Relaxed structures: I4/mcm CuAl2(101) on Fm-3m VH2(111)

4 cells of CuAl2(101) on 12 of VH2(111), with [010] along [10-1]; the film is strained by +0.2% and −1.3% in the plane and +0.7% along its normal. The learned potential PET-MAD placed the film on the substrate, for up to three pairs of terminations. DFT then relaxed up to 6 Å on each side of the interface, with the rest of the substrate held and the rest of the film rigid, and the same atoms of each slab alone.

The interface (56 Al, 28 Cu, 96 H and 48 V atoms), relaxed in r2SCAN+rVV10:
228
Lattice="-5.9139 0 0 0 -15.3647 0 0 0 35.84" pbc="T T F"
H -2.957 -13.668 7.04
H 0 -13.668 7.04
H -4.435 -11.107 7.04
H -1.478 -11.107 7.04
H -2.957 -8.546 7.04
H 0 -8.546 7.04
H -4.435 -5.985 7.04
H -1.478 -5.985 7.04
H -2.957 -3.424 7.04
H 0 -3.424 7.04
H -4.435 -0.864 7.04
H -1.478 -0.864 7.04
V -4.434 -12.812 7.808
V -1.477 -12.812 7.808
V -5.913 -10.252 7.808
V -2.956 -10.252 7.808
V -4.434 -7.691 7.808
V -1.477 -7.691 7.808
V -5.913 -5.13 7.808
V -2.956 -5.13 7.808
V -4.434 -2.569 7.808
V -1.477 -2.569 7.808
V -5.913 -0.009 7.808
V -2.956 -0.009 7.808
H -4.437 -14.52 8.334
H -1.48 -14.52 8.334
H -2.958 -11.959 8.334
H -0.001 -11.959 8.334
H -4.437 -9.398 8.334
H -1.48 -9.398 8.334
H -2.958 -6.837 8.334
H -0.001 -6.837 8.334
H -4.437 -4.276 8.334
H -1.48 -4.276 8.334
H -2.958 -1.716 8.334
H -0.001 -1.716 8.334
H -4.437 -12.806 9.548
H -1.48 -12.806 9.548
H -2.959 -10.246 9.548
H -0.002 -10.246 9.548
H -4.437 -7.685 9.548
H -1.48 -7.685 9.548
H -2.959 -5.124 9.548
H -0.002 -5.124 9.548
H -4.437 -2.563 9.548
H -1.48 -2.563 9.548
H -2.959 -0.002 9.548
H -0.002 -0.002 9.548
V -4.438 -14.512 10.156
V -1.481 -14.512 10.156
V -2.959 -11.951 10.156
V -0.003 -11.951 10.156
V -4.438 -9.391 10.156
V -1.481 -9.391 10.156
V -2.959 -6.83 10.156
V -0.003 -6.83 10.156
V -4.438 -4.269 10.156
V -1.481 -4.269 10.156
V -2.959 -1.708 10.156
V -0.003 -1.708 10.156
H -2.959 -13.66 10.748
H -0.003 -13.66 10.748
H -4.438 -11.099 10.748
H -1.481 -11.099 10.748
H -2.959 -8.539 10.748
H -0.003 -8.539 10.748
H -4.438 -5.978 10.748
H -1.481 -5.978 10.748
H -2.959 -3.417 10.748
H -0.003 -3.417 10.748
H -4.438 -0.856 10.748
H -1.481 -0.856 10.748
H -4.429 -14.502 11.966
H -1.471 -14.506 11.969
H -5.9 -11.961 11.979
H -2.945 -11.956 11.97
H -4.43 -9.399 11.962
H -1.477 -9.401 11.958
H -2.971 -6.828 11.961
H -0.012 -6.828 11.961
H -4.444 -4.277 11.96
H -1.489 -4.277 11.963
H -2.957 -1.716 11.955
H -0.001 -1.713 11.957
V -5.909 -8.537 12.544
V -0.009 -3.423 12.542
V -4.432 -0.857 12.545
V -1.478 -0.858 12.55
V -5.907 -13.662 12.595
V -2.945 -13.659 12.577
V -4.42 -11.105 12.577
V -1.462 -11.113 12.575
V -2.958 -8.534 12.55
V -4.451 -5.978 12.566
V -1.499 -5.98 12.56
V -2.966 -3.427 12.552
H -5.901 -10.245 13.145
H -2.931 -10.239 13.116
H -1.481 -7.69 13.126
H -0.013 -5.129 13.14
H -4.447 -2.567 13.116
H -1.486 -2.568 13.125
H -5.909 -0.009 13.136
H -2.953 -0.005 13.137
H -4.425 -12.819 13.191
H -1.463 -12.811 13.219
H -4.438 -7.683 13.157
H -2.976 -5.131 13.166
H -5.896 -8.479 14.345
H -4.494 -5.952 14.35
H -0.032 -3.416 14.319
H -4.437 -0.9 14.314
H -1.459 -0.912 14.312
H -2.896 -13.711 14.399
H -5.885 -13.639 14.381
H -4.421 -11.117 14.38
H -1.409 -11.118 14.397
H -2.981 -8.527 14.355
H -1.502 -5.954 14.364
H -2.988 -3.474 14.362
V -2.929 -10.267 14.882
V -5.844 -10.162 14.941
V -1.483 -7.665 14.903
V -0.053 -5.068 14.948
V -4.464 -2.598 14.902
V -1.511 -2.617 14.921
V -2.938 -0.133 14.937
V -5.905 -0.015 14.933
V -4.369 -12.829 15
V -4.453 -7.642 14.981
V -2.995 -5.176 14.997
V -1.435 -12.816 15.082
H -1.47 -9.367 15.384
H -0.023 -1.741 15.42
H -4.381 -14.566 15.472
H -1.482 -14.586 15.591
H -5.804 -11.855 15.644
H -4.362 -9.354 15.632
H -2.929 -6.875 15.556
H -4.456 -4.272 15.648
H -2.919 -11.918 15.688
H -0.043 -6.746 15.693
H -1.573 -4.301 15.684
H -2.987 -1.851 15.696
Al -1.485 -1.03 17.113
Al -5.682 -13.781 17.176
Al -1.789 -9.37 17.187
Al -4.809 -5.632 17.155
Cu -0.025 -3.211 17.19
Al -4.589 -1.08 17.191
Cu -3.13 -14.414 17.289
Cu -5.872 -11.123 17.297
Cu -2.898 -7.114 17.263
Al -4.959 -8.723 17.484
Al -2.002 -4.778 17.586
Al -2.161 -12.217 17.711
Al -0.935 -7.205 18.882
Al -3.958 -3.268 18.85
Al -4.001 -10.893 18.977
Cu -0.034 -4.804 19.145
Al -1.342 -14.585 19.158
Cu -3.033 -8.613 19.227
Cu -3.085 -0.91 19.156
Cu -0.072 -12.445 19.307
Al -1.064 -2.491 19.428
Al -4.019 -13.943 19.575
Al -1.006 -10.165 19.632
Al -3.881 -6.309 19.621
Al -2.117 -12.447 20.812
Al -5.034 -8.619 20.767
Al -2.057 -4.783 20.755
Al -5.091 -1.008 20.776
Cu -0.055 -6.282 21.094
Cu -3.024 -2.471 21.078
Cu -0.072 -14.002 21.15
Cu -3.026 -10.113 21.152
Al -2.064 -7.788 21.44
Al -5.044 -3.954 21.425
Al -5.043 -11.648 21.5
Al -2.141 -0.172 21.532
Al -3.967 -13.985 22.669
Al -1.01 -10.144 22.669
Al -3.967 -6.303 22.669
Al -1.01 -2.462 22.669
Cu -3.034 -11.645 23.001
Cu -0.077 -7.803 23.001
Cu -3.034 -3.962 23.001
Cu -0.077 -0.121 23.001
Al -1.012 -13.146 23.334
Al -3.969 -9.305 23.334
Al -1.012 -5.464 23.334
Al -3.969 -1.623 23.334
Al -5.036 -11.656 24.547
Al -2.079 -7.815 24.547
Al -5.036 -3.974 24.547
Al -2.079 -0.132 24.547
Cu -3.031 -13.166 24.864
Cu -0.074 -9.325 24.864
Cu -3.031 -5.483 24.864
Cu -0.074 -1.642 24.864
Al -5.044 -14.662 25.223
Al -2.087 -10.82 25.223
Al -5.044 -6.979 25.223
Al -2.087 -3.138 25.223
Al -1.041 -13.15 26.402
Al -3.998 -9.309 26.402
Al -1.041 -5.468 26.402
Al -3.998 -1.627 26.402
Cu -3.014 -14.707 26.743
Cu -0.057 -10.866 26.743
Cu -3.014 -7.025 26.743
Cu -0.057 -3.184 26.743
Al -3.982 -12.419 27.104
Al -1.025 -8.578 27.104
Al -3.982 -4.736 27.104
Al -1.025 -0.895 27.104
Al -4.96 -14.776 28.325
Al -2.004 -10.935 28.325
Al -4.96 -7.094 28.325
Al -2.004 -3.252 28.325
Cu -0.074 -12.478 28.687
Cu -3.031 -8.637 28.687
Cu -0.074 -4.796 28.687
Cu -3.031 -0.955 28.687
Al -1.733 -14.228 28.875
Al -4.69 -10.387 28.875
Al -1.733 -6.546 28.875
Al -4.69 -2.704 28.875

The strained slab of I4/mcm CuAl2(101) alone (56 Al and 28 Cu atoms), relaxed in r2SCAN+rVV10:
84
Lattice="-5.9139 0 0 0 -15.3647 0 0 0 25.6" pbc="T T F"
Al -4.706 -13.065 6.877
Al -1.748 -9.223 6.877
Al -4.705 -5.381 6.877
Al -1.748 -1.54 6.877
Cu -3.008 -14.797 7.139
Cu -0.051 -10.957 7.139
Cu -3.008 -7.115 7.139
Cu -0.051 -3.274 7.139
Al -1.987 -12.514 7.488
Al -4.944 -8.673 7.488
Al -1.987 -4.832 7.489
Al -4.944 -0.991 7.488
Al -0.988 -14.854 8.688
Al -3.945 -11.013 8.688
Al -0.988 -7.172 8.688
Al -3.945 -3.331 8.688
Cu -0.031 -12.543 9.069
Cu -2.987 -8.702 9.069
Cu -0.03 -4.861 9.069
Cu -2.987 -1.02 9.069
Al -3.957 -14.086 9.375
Al -1 -10.245 9.375
Al -3.957 -6.404 9.375
Al -1 -2.563 9.375
Al -2.063 -12.568 10.578
Al -5.02 -8.727 10.578
Al -2.063 -4.886 10.578
Al -5.02 -1.045 10.578
Cu -0.049 -14.07 10.931
Cu -3.006 -10.229 10.931
Cu -0.049 -6.388 10.931
Cu -3.006 -2.546 10.931
Al -5.024 -11.726 11.267
Al -2.068 -7.885 11.267
Al -5.024 -4.043 11.267
Al -2.068 -0.202 11.267
Al -3.942 -14.06 12.468
Al -0.985 -10.219 12.468
Al -3.942 -6.378 12.468
Al -0.985 -2.537 12.468
Cu -3.009 -11.72 12.8
Cu -0.052 -7.879 12.8
Cu -3.009 -4.037 12.8
Cu -0.052 -0.196 12.8
Al -0.988 -13.221 13.133
Al -3.944 -9.38 13.133
Al -0.988 -5.539 13.133
Al -3.944 -1.698 13.133
Al -5.011 -11.731 14.345
Al -2.054 -7.89 14.345
Al -5.011 -4.049 14.345
Al -2.054 -0.207 14.345
Cu -3.006 -13.241 14.663
Cu -0.049 -9.4 14.663
Cu -3.006 -5.558 14.663
Cu -0.049 -1.717 14.663
Al -5.019 -14.737 15.021
Al -2.063 -10.895 15.021
Al -5.019 -7.054 15.021
Al -2.063 -3.213 15.021
Al -1.016 -13.226 16.201
Al -3.973 -9.384 16.201
Al -1.016 -5.543 16.201
Al -3.973 -1.702 16.201
Cu -2.989 -14.782 16.541
Cu -0.032 -10.941 16.541
Cu -2.989 -7.1 16.541
Cu -0.032 -3.259 16.541
Al -3.957 -12.494 16.903
Al -1 -8.653 16.903
Al -3.957 -4.812 16.903
Al -1 -0.97 16.903
Al -4.936 -14.851 18.124
Al -1.979 -11.01 18.124
Al -4.936 -7.169 18.124
Al -1.979 -3.328 18.124
Cu -0.049 -12.554 18.486
Cu -3.006 -8.713 18.486
Cu -0.049 -4.871 18.486
Cu -3.006 -1.03 18.486
Al -1.708 -14.303 18.674
Al -4.665 -10.462 18.674
Al -1.708 -6.621 18.674
Al -4.665 -2.78 18.674
